Relaxed structures from a DFT study of Mn in place of Hf at the 180° domain wall on (010) in polar orthorhombic (Pca21) Hf0.5Zr0.5O2

They can include metastable forms and reference structures, such as a clean host or a free molecule. Learned potentials proposed many of the starting structures, and made any amorphous part.

The defect with the wall at one place (Hf27MnO112Zr28, net moment 3 μB), relaxed in r2SCAN+rVV10:
168
Lattice="5.0629 5.2509 0 -5.0629 5.2509 0 0.001 0.0001 35.2089" pbc="T T T"
O -1.222 1.371 0.219
O -3.77 6.504 0.222
O 1.293 6.503 0.222
O -1.222 6.622 0.219
Hf 0.074 2.804 1.151
Zr -2.459 5.074 1.158
Zr 2.603 5.074 1.158
Hf 0.074 8.054 1.151
O -3.112 3.274 2.113
O 1.95 3.274 2.113
O -0.57 4.556 2.141
O -0.57 9.807 2.141
O -0.552 1.931 2.88
O -3.094 5.904 2.905
O 1.969 5.904 2.905
O -0.552 7.182 2.88
Hf 0.112 0.174 3.857
Hf 0.112 5.425 3.857
Zr -2.418 7.711 3.851
Zr 2.644 7.711 3.851
O -1.143 3.859 4.83
O -3.689 4.023 4.828
O 1.374 4.023 4.827
O -1.143 9.111 4.83
O -1.14 1.233 5.233
O -1.14 6.484 5.233
O -3.687 6.651 5.234
O 1.375 6.651 5.234
Hf 0.117 2.8 6.195
Zr -2.415 5.09 6.203
Zr 2.648 5.09 6.203
Hf 0.117 8.052 6.196
O -3.109 3.301 7.18
O 1.954 3.301 7.179
O -0.564 4.544 7.205
O -0.566 9.794 7.207
O -0.557 1.919 7.9
O -3.097 5.929 7.926
O 1.966 5.928 7.927
O -0.556 7.17 7.901
Hf 0.135 0.178 8.899
Hf 0.134 5.427 8.899
Zr -2.395 7.723 8.893
Zr 2.668 7.723 8.894
O -1.116 3.858 9.878
O -3.664 4.041 9.88
O 1.401 4.038 9.878
O -1.116 9.112 9.885
O -1.113 1.232 10.274
O -1.113 6.488 10.272
O -3.66 6.666 10.271
O 1.402 6.664 10.274
Hf 0.143 2.807 11.246
Zr 2.672 5.097 11.25
Hf 0.144 8.058 11.241
Zr -2.386 5.102 11.251
O -3.088 3.314 12.226
O 1.975 3.31 12.233
O -0.538 4.556 12.246
O -0.559 9.788 12.275
O -0.544 1.921 12.942
O -0.532 7.182 12.948
O -3.08 5.948 12.965
O 1.986 5.939 12.969
Hf 0.159 0.19 13.945
Hf 0.161 5.433 13.946
Zr -2.353 7.739 13.947
Zr 2.677 7.723 13.936
O -1.09 3.858 14.901
O -3.637 4.05 14.91
O 1.433 4.055 14.925
O -1.074 9.115 15.008
O -1.09 1.24 15.324
O -1.095 6.473 15.306
O -3.635 6.673 15.3
O 1.412 6.676 15.319
Hf 0.172 2.808 16.268
Zr -2.37 5.081 16.255
Zr 2.705 5.121 16.33
Hf 0.174 8.065 16.347
O -3.034 3.27 17.226
O 1.995 3.311 17.238
O -0.572 4.503 17.286
O -0.479 9.853 17.456
O -0.462 1.882 18.002
O -3.165 5.891 17.976
O 1.892 5.93 17.975
O -0.625 7.143 17.954
Mn 0.304 0.362 18.861
Hf 0.067 5.41 18.985
Zr -2.44 7.74 18.979
Zr 2.63 7.669 18.972
O -3.85 4.108 19.847
O -1.229 3.818 19.927
O 1.294 4.027 19.92
O -1.296 8.954 20.075
O 1.295 1.386 20.248
O 3.914 6.383 20.235
O -1.202 6.411 20.322
O 1.338 6.66 20.319
Hf 0.041 2.778 21.289
Zr -2.525 5.063 21.269
Zr 2.64 5.06 21.271
Hf 0.047 8.034 21.287
O 1.864 3.248 22.247
O -3.144 3.266 22.201
O -0.638 4.523 22.268
O -0.61 9.775 22.309
O -0.656 1.892 22.979
O -3.187 5.896 23.009
O 1.895 5.879 23.02
O -0.632 7.159 23.002
Hf 0.028 0.163 24.001
Hf 0.029 5.404 23.968
Zr -2.503 7.689 23.973
Zr 2.553 7.677 23.965
O 1.257 3.868 24.926
O -1.26 3.974 24.922
O 3.802 3.982 24.938
O 1.257 9.117 24.911
O 1.289 1.361 25.363
O -1.229 6.486 25.364
O 3.829 6.5 25.366
O 1.285 6.609 25.361
Hf -0.004 2.792 26.3
Zr -2.528 5.059 26.305
Zr 2.525 5.064 26.309
Hf -0.005 8.036 26.298
O -1.874 3.261 27.26
O 0.645 4.544 27.287
O -1.876 8.51 27.261
O 0.647 9.794 27.279
O 0.638 1.92 28.029
O 0.64 7.171 28.029
O -1.88 5.886 28.054
O 3.183 5.887 28.054
Hf -0.011 0.161 29.003
Hf -0.012 5.414 29.008
Zr -2.544 7.693 29
Zr 2.52 7.693 29.001
O 1.251 3.852 29.969
O -1.266 4.002 29.968
O 3.798 4.002 29.968
O 1.251 9.103 29.968
O -1.267 1.378 30.385
O -3.815 6.475 30.383
O 1.249 6.476 30.384
O -1.267 6.629 30.386
Hf -0.004 2.788 31.339
Zr -2.536 5.073 31.347
Zr 2.528 5.073 31.347
Hf -0.004 8.04 31.339
O -1.863 3.27 32.299
O 0.655 4.547 32.323
O -1.863 8.521 32.299
O 0.655 9.798 32.323
O 0.67 1.927 33.066
O -1.853 5.89 33.096
O 3.21 5.89 33.095
O 0.67 7.178 33.067
Hf 0.028 0.175 34.046
Hf 0.028 5.426 34.045
Zr -2.502 7.696 34.041
Zr 2.561 7.696 34.041
O -1.193 3.878 34.984
O -3.74 3.996 34.986
O 1.323 3.996 34.986
O -1.193 9.129 34.984
